Relaxed structures from a DFT study of the Σ3 (112)[1-10] symmetric tilt grain boundary in CsCl-type IrAl

They can include metastable forms and reference structures, such as a clean host or a free molecule. Learned potentials proposed many of the starting structures, and made any amorphous part.

One form of the boundary (IrAl), relaxed in r2SCAN:
{"group": "Pmma", "cell": {"a": 24.784, "b": 4.234, "c": 5.185}, "sites": [["Al", "2c", 0, 0, 0.5], ["Al", "2f", 0.25, 0.5, 0.1566], ["Al", "4i", 0.0989, 0, 0.1647], ["Al", "4i", 0.1962, 0, 0.8261], ["Al", "4j", 0.0496, 0.5, 0.8332], ["Al", "4j", 0.1494, 0.5, 0.4983], ["Ir", "2a", 0, 0, 0], ["Ir", "2f", 0.25, 0.5, 0.6571], ["Ir", "4i", 0.0976, 0, 0.6655], ["Ir", "4i", 0.1949, 0, 0.3288], ["Ir", "4j", 0.0492, 0.5, 0.3325], ["Ir", "4j", 0.1482, 0.5, 0.9968]]}

The boundary's supercell (80 Al and 80 Ir atoms), relaxed in r2SCAN:
160
Lattice="8.4672 5.1851 0 -8.4672 5.1851 0 0 0 24.7844" pbc="T T T"
Ir 0 0.001 0.639
Al -4.234 2.594 0.639
Al 0 2.594 0.639
Al 4.234 2.594 0.639
Ir -4.234 5.186 0.639
Ir 0 5.186 0.639
Ir 4.234 5.186 0.639
Al 0 7.779 0.639
Ir -2.117 1.725 1.858
Ir 2.117 1.725 1.858
Al -6.351 4.321 1.868
Al -2.117 4.321 1.868
Al 2.117 4.321 1.868
Al 6.35 4.321 1.868
Ir -2.117 6.91 1.858
Ir 2.117 6.91 1.858
Al 0 0.855 3.089
Ir -4.234 3.451 3.057
Ir 0 3.451 3.057
Ir 4.233 3.451 3.057
Al -4.234 6.04 3.089
Al 0 6.04 3.089
Al 4.234 6.04 3.089
Ir 0 8.636 3.057
Al -2.117 2.584 4.34
Al 2.116 2.584 4.34
Ir -6.351 5.168 4.312
Ir -2.117 5.169 4.312
Ir 2.117 5.169 4.312
Ir 6.35 5.168 4.312
Al -2.117 7.769 4.34
Al 2.117 7.769 4.34
Ir 0 1.706 5.467
Al -4.234 4.284 5.5
Al 0 4.284 5.499
Al 4.234 4.284 5.5
Ir -4.234 6.891 5.467
Ir 0 6.891 5.467
Ir 4.234 6.891 5.467
Al 0 9.469 5.5
Ir -2.117 3.405 6.835
Ir 2.116 3.405 6.835
Al -6.35 5.997 6.835
Al -2.117 5.997 6.835
Al 2.117 5.997 6.835
Al 6.35 5.997 6.835
Ir -2.117 8.59 6.835
Ir 2.116 8.59 6.835
Ir 0 1.704 8.202
Al -4.234 4.283 8.17
Al 0 4.283 8.171
Al 4.234 4.283 8.17
Ir -4.234 6.89 8.203
Ir 0 6.889 8.202
Ir 4.234 6.89 8.203
Al 0 9.468 8.17
Al -2.117 2.583 9.33
Al 2.117 2.583 9.33
Al -2.117 7.768 9.33
Al 2.117 7.768 9.33
Ir -6.35 5.167 9.358
Ir -2.117 5.167 9.357
Ir 2.117 5.167 9.358
Ir 6.35 5.167 9.358
Al 0 0.853 10.581
Ir -4.233 3.449 10.613
Ir 0 3.449 10.613
Ir 4.234 3.449 10.613
Al -4.234 6.038 10.581
Al 0 6.038 10.581
Al 4.234 6.038 10.581
Ir 0 8.634 10.613
Ir -2.117 1.723 11.812
Ir 2.117 1.723 11.812
Al -6.35 4.319 11.802
Al -2.117 4.319 11.802
Al 2.117 4.319 11.802
Al 6.35 4.319 11.802
Ir -2.117 6.908 11.812
Ir 2.117 6.908 11.812
Al 0 2.591 13.031
Ir -4.234 5.184 13.031
Ir 0 5.184 13.031
Ir 4.234 5.184 13.031
Al -4.234 7.776 13.031
Al 0 7.776 13.031
Al 4.234 7.776 13.031
Ir 0 10.369 13.031
Ir -2.117 3.46 14.25
Ir 2.117 3.46 14.25
Al -6.35 6.049 14.26
Al -2.117 6.049 14.26
Al 2.117 6.049 14.26
Al 6.351 6.049 14.26
Ir -2.117 8.645 14.25
Ir 2.117 8.645 14.25
Ir 0 1.734 15.449
Ir -4.233 6.919 15.449
Ir 0 6.919 15.449
Ir 4.234 6.919 15.449
Al -4.234 4.33 15.481
Al 0 4.33 15.481
Al 4.234 4.33 15.481
Al 0 9.515 15.481
Al -2.117 2.601 16.732
Al 2.117 2.601 16.732
Ir -6.35 5.202 16.704
Ir -2.117 5.202 16.705
Ir 2.117 5.201 16.705
Ir 6.351 5.202 16.705
Al -2.116 7.786 16.732
Al 2.117 7.786 16.732
Al 0 0.901 17.892
Ir -4.234 3.479 17.859
Ir 0 3.479 17.86
Ir 4.234 3.479 17.859
Al -4.234 6.086 17.892
Al 0 6.086 17.892
Al 4.234 6.086 17.892
Ir 0 8.664 17.859
Ir -2.116 1.78 19.227
Ir 2.117 1.78 19.227
Al -6.35 4.373 19.227
Al -2.117 4.373 19.227
Al 2.117 4.373 19.227
Al 6.35 4.373 19.227
Ir -2.116 6.965 19.227
Ir 2.117 6.965 19.227
Al 0 0.902 20.563
Ir -4.234 3.48 20.595
Ir 0 3.481 20.595
Ir 4.234 3.481 20.595
Al -4.234 6.087 20.563
Al 0 6.087 20.563
Al 4.234 6.087 20.563
Ir 0 8.666 20.595
Al -2.117 2.602 21.723
Al 2.117 2.602 21.722
Ir -6.35 5.204 21.75
Ir -2.117 5.203 21.75
Ir 2.117 5.203 21.75
Ir 6.35 5.204 21.75
Al -2.117 7.788 21.722
Al 2.117 7.787 21.722
Ir 0 1.737 23.005
Al -4.234 4.332 22.973
Al 0 4.332 22.973
Al 4.234 4.332 22.973
Ir -4.234 6.921 23.005
Ir 0 6.921 23.005
Ir 4.233 6.921 23.005
Al 0 9.517 22.973
Ir -2.117 3.462 24.204
Ir 2.117 3.462 24.204
Al -6.35 6.051 24.194
Al -2.117 6.051 24.194
Al 2.117 6.051 24.194
Al 6.35 6.051 24.194
Ir -2.117 8.647 24.204
Ir 2.117 8.647 24.204

The cleaved cell (20 Al and 20 Ir atoms), relaxed in r2SCAN:
40
Lattice="4.2336 0 0 0 5.1851 0 0 0 37.7844" pbc="T T F"
Al 2.114 0.776 7.236
Ir 2.114 3.362 7.386
Al 4.231 4.294 8.245
Ir 4.231 1.653 8.41
Al 2.114 2.573 9.66
Ir 2.114 5.169 9.698
Al 4.231 0.874 10.807
Ir 4.231 3.473 10.892
Ir 2.114 1.735 12.108
Al 2.114 4.331 12.085
Ir 4.231 0.028 13.324
Al 4.231 2.617 13.289
Al 2.114 0.889 14.538
Ir 2.114 3.484 14.535
Ir 4.231 1.769 15.736
Al 4.231 4.361 15.753
Ir 2.114 0.044 16.985
Al 2.114 2.631 17.007
Ir 4.231 3.514 18.143
Al 4.231 0.932 18.167
Ir 2.114 1.817 19.499
Al 2.114 4.407 19.506
Al 4.231 0.924 20.837
Ir 4.231 3.503 20.862
Ir 2.114 0.041 22.013
Al 2.114 2.625 22.007
Al 4.231 4.349 23.249
Ir 4.231 1.753 23.269
Al 2.114 0.883 24.485
Ir 2.114 3.485 24.458
Ir 4.231 0 25.68
Al 4.231 2.599 25.702
Ir 2.114 1.74 26.892
Al 2.114 4.328 26.976
Al 4.231 0.838 28.123
Ir 4.231 3.434 28.087
Ir 2.114 5.103 29.376
Al 2.114 2.559 29.536
Ir 4.231 1.628 30.397
Al 4.231 4.226 30.548
